Relaxed structures: Fm-3m MgS(100) on I4/mmm BaO2(001)

1 cell of MgS(100) on 1 of BaO2(001), with [01-1] along [100]; the film is strained by +3.5% and +3.5% in the plane and −1.7% along its normal. The learned potential PET-MAD placed the film on the substrate, for up to three pairs of terminations. DFT then relaxed up to 6 Å on each side of the interface, with the rest of the substrate held and the rest of the film rigid, and the same atoms of each slab alone.

The interface (6 Ba, 7 Mg, 12 O and 7 S atoms), relaxed in r2SCAN+rVV10:
32
Lattice="3.7904 0 0 0 3.7904 0 0 0 50.4" pbc="T T F"
O 3.787 3.781 7.162
Ba 1.89 1.881 7.921
O 3.784 3.783 8.656
O 1.892 1.896 10.559
Ba 3.787 3.784 11.301
O 1.895 1.895 12.038
O 0 0 13.955
Ba 1.895 1.895 14.7
O 0 0 15.445
O 1.895 1.895 17.361
Ba 0 0 18.106
O 1.895 1.895 18.851
O 0 0 20.767
Ba 1.896 1.893 21.517
O 0.001 0.001 22.247
O 1.892 1.902 24.222
Ba 0.001 0.003 24.909
O 1.905 1.896 25.705
S 3.789 0.008 27.944
Mg 1.892 1.904 27.898
Mg 3.789 0.009 30.474
S 1.894 1.903 30.462
S 3.789 0.009 33.017
Mg 1.894 1.904 33.017
Mg 3.789 0.009 35.563
S 1.894 1.904 35.563
S 3.789 0.009 38.108
Mg 1.894 1.904 38.108
S 1.893 1.9 40.628
Mg 0.002 0.01 40.697
Mg 1.892 1.906 43.094
S 3.788 0.005 43.268

The strained slab of Fm-3m MgS(100) alone (7 Mg and 7 S atoms), relaxed in r2SCAN+rVV10:
14
Lattice="3.7904 0 0 0 3.7904 0 0 0 28.8" pbc="T T F"
S 0 0.01 6.695
Mg 1.894 1.909 6.869
Mg 0.001 0.012 9.266
S 1.896 1.906 9.335
S 0.002 0.014 11.854
Mg 1.897 1.909 11.854
Mg 0.002 0.014 14.4
S 1.897 1.909 14.4
S 0.002 0.014 16.945
Mg 1.897 1.909 16.945
Mg 0.005 0.015 19.534
S 1.896 1.905 19.465
Mg 1.895 1.911 21.932
S 0.001 0.01 22.106
